Relaxed surfaces of Mo16S31 (R3m)

Miller indices refer to the conventional cell with roughly a = 12.6 Å, c = 18.6 Å. A slab's termination, or an adsorbate's site, needn't be the most stable one. Unless it was free, the lattice is the bulk crystal's, which may come from another functional.

A (0001) slab (32 Mo and 62 S atoms), relaxed in r2SCAN+rVV10 with the first 31 atoms held:
94
Lattice="12.6369 0 0 -6.3185 10.9439 0 0 0 23.9925" pbc="T T F"
S -1.534 2.663 10.459
S 1.534 2.663 10.459
S 4.726 2.729 10.506
S 7.911 2.729 10.506
S 0 5.45 10.466
S -3.155 5.474 10.491
S 3.155 5.474 10.491
S 6.318 5.487 10.506
S -1.599 8.219 10.466
S 1.599 8.219 10.466
S -4.779 8.284 10.459
S 4.779 8.284 10.459
S -3.245 10.941 10.459
S 0 10.939 10.491
S 3.245 10.941 10.459
S -1.557 4.553 13.536
S 1.557 4.553 13.536
S -3.154 7.318 13.536
S 0 7.296 13.486
S 3.154 7.318 13.536
S -1.596 10.016 13.536
S 1.596 10.016 13.536
S 0 1.814 13.585
S 3.148 1.818 13.573
S 6.318 1.821 13.559
S 9.489 1.818 13.573
S 4.736 4.562 13.559
S 7.901 4.562 13.559
S 6.318 7.309 13.573
S -4.747 10.037 13.585
S 4.747 10.037 13.585
S 0 0 7.287
S 3.152 0.022 7.34
S 9.485 0.022 7.34
S 1.595 2.718 7.34
S 11.042 2.718 7.34
S 4.762 8.203 7.34
S 7.875 8.203 7.34
S 6.318 0.012 7.377
S 4.743 2.739 7.39
S 7.894 2.739 7.39
S 0 5.469 7.362
S 3.17 5.466 7.377
S 6.318 5.467 7.39
S 9.467 5.466 7.377
S -1.582 8.209 7.362
S 1.582 8.209 7.362
Mo 1.531 0.884 8.861
Mo 4.726 0.913 8.937
Mo 7.911 0.913 8.937
Mo 11.106 0.884 8.861
Mo 0 3.616 8.899
Mo 3.154 3.637 8.937
Mo 9.483 3.637 8.937
Mo -1.584 6.381 8.923
Mo 1.584 6.381 8.923
Mo 4.746 6.394 8.937
Mo 7.891 6.394 8.937
Mo -3.187 9.136 8.899
Mo 0 9.125 8.923
Mo 3.187 9.136 8.899
Mo 6.318 9.176 8.861
Mo 6.318 3.648 8.955
Mo -1.572 2.745 15.133
Mo 1.572 2.745 15.133
Mo 4.734 2.733 15.12
Mo 7.903 2.733 15.12
Mo -3.132 5.487 15.096
Mo 0 5.527 15.056
Mo 3.132 5.487 15.096
Mo 6.318 5.478 15.12
Mo -4.727 8.21 15.133
Mo -1.532 8.18 15.056
Mo 1.532 8.18 15.056
Mo 4.727 8.21 15.133
Mo -3.155 10.933 15.133
Mo 0 10.913 15.096
Mo 3.155 10.933 15.133
Mo 0 0 15.155
S 0 1.838 16.704
S 3.164 1.827 16.689
S 6.318 1.802 16.664
S 9.473 1.827 16.689
S -1.541 4.636 16.655
S 1.541 4.636 16.655
S 4.72 4.571 16.664
S 7.917 4.571 16.664
S -3.074 7.292 16.655
S 3.074 7.292 16.655
S 6.318 7.291 16.689
S -4.726 10.025 16.704
S -1.533 9.96 16.655
S 1.533 9.96 16.655
S 4.726 10.025 16.704

A (11-20) slab (32 Mo and 62 S atoms), relaxed in r2SCAN+rVV10 with the first 36 atoms held:
94
Lattice="9.572 0 0 2.4607 14.1684 0 0 0 30.471" pbc="T T F"
S 6.461 0.573 13.634
S 8.543 2.897 13.615
Mo 6.116 2.96 13.648
S 2.33 4.145 13.647
Mo 3.099 13.553 13.608
S 5.488 13.62 13.61
Mo 1.939 6.508 13.668
S 4.339 6.529 13.669
S 7.712 7.67 13.659
Mo 7.328 10.042 13.661
S 9.728 10.029 13.675
S 3.513 11.206 13.673
S 0.996 1.177 15.149
Mo 8.182 1.157 15.208
S 4.399 2.372 15.224
Mo 4.015 4.745 15.24
S 6.422 4.74 15.24
S 9.799 5.868 15.241
S 5.629 9.456 15.247
Mo 5.245 11.829 15.231
S 7.652 11.824 15.231
S 11.029 12.952 15.23
Mo 9.413 8.241 15.263
S 2.226 8.261 15.322
S 6.482 0.586 16.812
S 8.498 2.944 16.796
Mo 6.098 2.958 16.81
S 2.283 4.121 16.798
S 7.691 7.658 16.837
Mo 7.347 10.044 16.823
S 3.56 11.229 16.824
Mo 3.17 13.592 16.803
S 5.569 13.614 16.802
Mo 1.868 6.469 16.862
S 4.258 6.536 16.861
S 9.773 9.981 16.856
S 2.309 4.293 7.322
S 4.279 6.677 7.377
Mo 1.983 6.554 7.586
S 4.428 2.399 8.887
S 6.426 4.727 8.853
Mo 4.098 4.766 8.861
S 9.729 5.957 8.954
Mo 9.429 8.29 9.044
S 2.208 8.432 8.995
Mo 6.107 2.947 10.445
S 6.439 0.557 10.499
S 8.517 2.889 10.486
S 2.368 4.185 10.455
Mo 1.917 6.548 10.507
S 4.32 6.527 10.488
S 7.653 7.701 10.48
S 9.681 10.125 10.507
Mo 7.331 10.028 10.575
S 2.6 13.742 11.363
Mo 8.121 1.164 11.963
S 4.413 2.391 12.056
S 6.439 4.721 12.054
Mo 4.039 4.756 12.078
S 9.81 5.913 12.087
S 2.229 8.298 12.111
Mo 9.398 8.281 12.082
S 5.588 9.465 12.063
S 7.579 11.847 12.056
Mo 5.219 11.793 12.157
Mo 3.989 4.709 18.314
S 0.999 1.213 18.36
Mo 8.168 1.197 18.389
S 4.358 2.381 18.408
S 6.348 4.762 18.415
S 5.643 9.475 18.415
Mo 5.269 11.841 18.393
S 7.669 11.805 18.417
S 11.041 12.997 18.384
Mo 9.351 8.248 18.508
S 1.369 6.658 19.108
Mo 6.101 2.944 19.896
S 6.423 0.617 19.991
S 8.451 3.041 19.964
S 7.669 7.641 19.972
Mo 7.337 10.032 20.026
S 9.747 9.973 19.985
S 3.598 11.269 20.016
Mo 3.148 13.632 19.964
S 5.55 13.611 19.983
Mo 8.199 1.206 21.427
S 0.978 1.348 21.476
S 10.959 13.042 21.517
S 5.658 9.483 21.584
S 7.656 11.811 21.618
Mo 5.328 11.851 21.61
Mo 3.213 13.639 22.885
S 3.54 11.377 23.149
S 5.509 13.761 23.094

A (01-15) slab (48 Mo and 93 S atoms), relaxed in r2SCAN+rVV10 with the first 59 atoms held:
141
Lattice="12.6369 0 0 6.3185 19.2636 0 0 0 27.2429" pbc="T T F"
S 3.148 0.296 11.725
S 6.318 0.295 11.711
S 9.489 0.296 11.725
S 12.637 0.297 11.737
Mo 12.637 4.286 11.937
Mo 3.132 4.261 11.986
Mo 6.318 4.259 12.012
Mo 9.505 4.261 11.986
S 11.103 8.996 12.024
S 14.171 8.996 12.024
S 4.726 9.074 12.048
S 7.911 9.074 12.048
S 11.041 16.949 12.573
S 14.233 16.949 12.573
S 7.89 16.984 12.612
S 17.384 16.984 12.612
Mo 1.572 1.677 12.903
Mo 4.734 1.661 12.894
Mo 7.903 1.661 12.894
Mo 11.065 1.677 12.903
S 3.073 6.472 12.882
S 6.318 6.481 12.913
S 9.564 6.472 12.882
S 9.483 14.394 13.441
S 12.637 14.357 13.401
S 15.791 14.394 13.441
S 6.318 14.397 13.478
S 1.539 3.956 13.736
S 11.098 3.956 13.736
S 4.72 3.897 13.764
S 7.917 3.897 13.764
Mo 6.318 18.348 13.808
Mo 9.482 18.33 13.79
Mo 12.637 18.299 13.761
Mo 15.791 18.33 13.79
S 4.736 11.791 14.349
S 7.901 11.791 14.349
S 11.079 11.776 14.33
S 14.194 11.776 14.33
Mo 11.105 15.7 14.603
Mo 14.169 15.7 14.603
S 3.163 1.306 14.67
S 6.318 1.275 14.655
S 9.474 1.306 14.67
S 12.637 1.323 14.681
Mo 7.91 15.751 14.666
Mo 17.364 15.751 14.666
S 3.148 9.197 15.245
S 6.318 9.196 15.231
S 9.489 9.197 15.245
S 12.637 9.198 15.257
Mo 6.318 13.16 15.532
Mo 9.505 13.163 15.506
Mo 12.637 13.187 15.457
Mo 15.769 13.163 15.506
S 11.103 17.897 15.544
S 14.171 17.897 15.544
S 7.911 17.975 15.568
S 17.363 17.975 15.568
S 4.74 13.33 7.332
S 7.897 13.33 7.332
S 11.055 13.33 7.323
S 14.219 13.33 7.323
S 6.318 10.694 8.231
S 9.473 10.686 8.221
S 12.637 10.686 8.205
S 15.801 10.686 8.221
Mo 6.318 14.569 8.573
Mo 9.479 14.568 8.569
Mo 12.637 14.566 8.565
Mo 15.795 14.568 8.569
S 4.743 8.087 9.092
S 7.894 8.087 9.092
S 11.043 8.052 9.052
S 14.23 8.052 9.052
Mo 11.058 12.049 9.397
Mo 14.216 12.049 9.397
Mo 4.735 12.059 9.411
Mo 7.902 12.059 9.411
S 3.152 5.494 9.92
S 9.485 5.494 9.92
S 12.637 5.456 9.878
S 6.318 5.497 9.959
Mo 12.637 9.403 10.243
Mo 3.151 9.432 10.272
Mo 6.318 9.449 10.285
Mo 9.486 9.432 10.272
S 4.736 14.315 10.302
S 7.901 14.315 10.302
S 11.06 14.302 10.295
S 14.214 14.302 10.295
S 1.557 2.876 10.808
S 4.736 2.89 10.828
S 7.901 2.89 10.828
S 11.08 2.876 10.808
Mo 11.106 6.8 11.083
Mo 14.168 6.8 11.083
Mo 4.726 6.851 11.144
Mo 7.911 6.851 11.144
S 12.637 11.636 11.147
S 6.318 11.678 11.169
S 9.49 11.66 11.163
S 15.784 11.66 11.163
S 4.733 6.546 16.142
S 7.904 6.546 16.142
S 11.07 6.623 16.113
S 14.204 6.623 16.113
Mo 4.731 10.56 16.414
Mo 7.906 10.56 16.414
Mo 11.066 10.577 16.422
Mo 14.208 10.577 16.422
S 6.318 15.382 16.435
S 9.563 15.372 16.403
S 15.711 15.372 16.403
S 3.159 4.028 16.922
S 9.478 4.028 16.922
S 12.637 4.006 16.934
Mo 6.318 7.928 17.285
Mo 3.154 7.974 17.296
Mo 9.483 7.974 17.296
Mo 12.637 7.978 17.312
S 4.719 12.796 17.287
S 7.917 12.796 17.287
S 11.097 12.855 17.256
S 14.176 12.855 17.256
Mo 11.076 5.333 18.139
Mo 14.198 5.333 18.139
Mo 4.636 5.295 18.191
Mo 8.001 5.295 18.191
S 6.318 10.169 18.175
S 9.481 10.204 18.194
S 12.637 10.211 18.202
S 15.793 10.204 18.194
S 6.318 3.784 18.594
S 4.75 7.526 19.048
S 7.887 7.526 19.048
S 11.055 7.567 19.061
S 14.219 7.567 19.061
S 12.637 4.931 19.876
S 3.185 5.003 19.923
S 9.452 5.003 19.923

A (10-14) slab (48 Mo and 93 S atoms), relaxed in r2SCAN+rVV10 with the first 60 atoms held:
141
Lattice="12.6369 0 0 0 15.8529 0 0 0 29.2895" pbc="T T F"
S 0 12.431 11.652
S 0 2.854 12.343
Mo 3.187 14.702 12.342
Mo 6.318 14.651 12.322
Mo 9.45 14.702 12.342
S 3.155 2.842 12.376
S 6.318 2.836 12.395
S 9.482 2.842 12.376
Mo 0 14.721 12.36
S 1.571 9.925 12.73
S 4.722 9.925 12.677
S 7.915 9.925 12.677
S 11.066 9.925 12.73
S 4.779 0.243 13.445
S 7.858 0.243 13.445
S 1.599 0.305 13.426
S 11.038 0.305 13.426
Mo 1.592 12.212 13.44
Mo 4.786 12.209 13.359
Mo 7.851 12.209 13.359
Mo 11.045 12.212 13.44
S 0 7.42 13.793
S 3.148 7.412 13.783
S 6.318 7.404 13.772
S 9.489 7.412 13.783
Mo 0 9.703 14.53
Mo 3.164 9.705 14.504
Mo 6.318 9.709 14.462
Mo 9.473 9.705 14.504
S 0 13.664 14.512
S 3.245 13.65 14.483
S 9.392 13.65 14.483
S 1.557 4.88 14.819
S 4.736 4.881 14.843
S 7.901 4.881 14.843
S 11.079 4.88 14.819
S 4.785 11.196 15.525
S 7.852 11.196 15.525
Mo 1.572 7.167 15.582
Mo 4.734 7.174 15.565
Mo 7.903 7.174 15.565
Mo 11.065 7.167 15.582
S 1.592 11.154 15.594
S 11.045 11.154 15.594
S 0 2.336 15.845
S 3.154 2.334 15.9
S 9.483 2.334 15.9
S 6.318 2.358 15.93
Mo 0 4.578 16.599
Mo 3.132 4.629 16.62
Mo 6.318 4.648 16.637
Mo 9.505 4.629 16.62
S 6.318 8.634 16.621
S 0 8.616 16.672
S 3.163 8.621 16.653
S 9.474 8.621 16.653
S 1.596 15.704 16.954
S 4.747 15.704 17.007
S 7.89 15.704 17.007
S 11.041 15.704 16.954
S 3.149 6.666 7.378
S 6.318 6.719 7.406
S 9.488 6.666 7.378
S 1.58 4.243 8.441
S 11.056 4.243 8.441
S 4.747 4.185 8.46
S 7.89 4.185 8.46
S 0 7.991 8.572
Mo 1.683 6.534 9.14
Mo 10.954 6.534 9.14
Mo 4.754 6.486 9.175
Mo 7.883 6.486 9.175
S 3.17 1.642 9.499
S 6.318 1.643 9.515
S 9.467 1.642 9.499
S 0 1.666 9.493
Mo 3.163 3.924 10.239
Mo 9.474 3.924 10.239
Mo 0 3.969 10.215
S 6.318 7.933 10.222
Mo 6.318 3.926 10.25
S 3.145 7.9 10.284
S 9.492 7.9 10.284
S 4.762 14.953 10.541
S 7.875 14.953 10.541
S 1.582 14.96 10.563
S 11.055 14.96 10.563
Mo 1.586 1.4 11.284
Mo 4.745 1.389 11.304
Mo 7.892 1.389 11.304
Mo 11.051 1.4 11.284
S 1.575 5.431 11.267
S 4.739 5.375 11.313
S 7.898 5.375 11.313
S 11.062 5.431 11.267
S 3.166 12.407 11.619
S 6.318 12.407 11.564
S 9.471 12.407 11.619
Mo 1.531 2.135 17.636
Mo 11.106 2.135 17.636
Mo 4.727 2.137 17.719
Mo 7.91 2.137 17.719
S 1.541 6.025 17.723
S 11.096 6.025 17.723
S 4.72 6.088 17.706
S 7.917 6.088 17.706
S 0 13.18 18.049
S 3.164 13.191 18.059
S 6.318 13.195 18.07
S 9.473 13.191 18.059
Mo 0 15.484 18.739
S 3.073 3.577 18.76
S 6.318 3.592 18.791
S 9.563 3.577 18.76
Mo 3.153 15.483 18.779
Mo 6.318 15.479 18.804
Mo 9.484 15.483 18.779
S 1.581 10.617 19.102
S 4.739 10.625 19.104
S 7.898 10.625 19.104
S 11.056 10.617 19.102
S 1.532 1.118 19.802
S 11.105 1.118 19.802
Mo 1.579 12.934 19.836
Mo 11.058 12.934 19.836
S 4.727 1.076 19.873
S 7.91 1.076 19.873
Mo 4.736 12.936 19.851
Mo 7.901 12.936 19.851
Mo 0 10.484 20.844
Mo 3.158 10.485 20.847
Mo 6.318 10.487 20.848
Mo 9.479 10.485 20.847
S 0 14.397 20.893
S 3.147 14.39 20.92
S 6.318 14.379 20.938
S 9.49 14.39 20.92
S 1.577 11.809 21.995
S 4.736 11.805 22.005
S 7.901 11.805 22.005
S 11.06 11.809 21.995
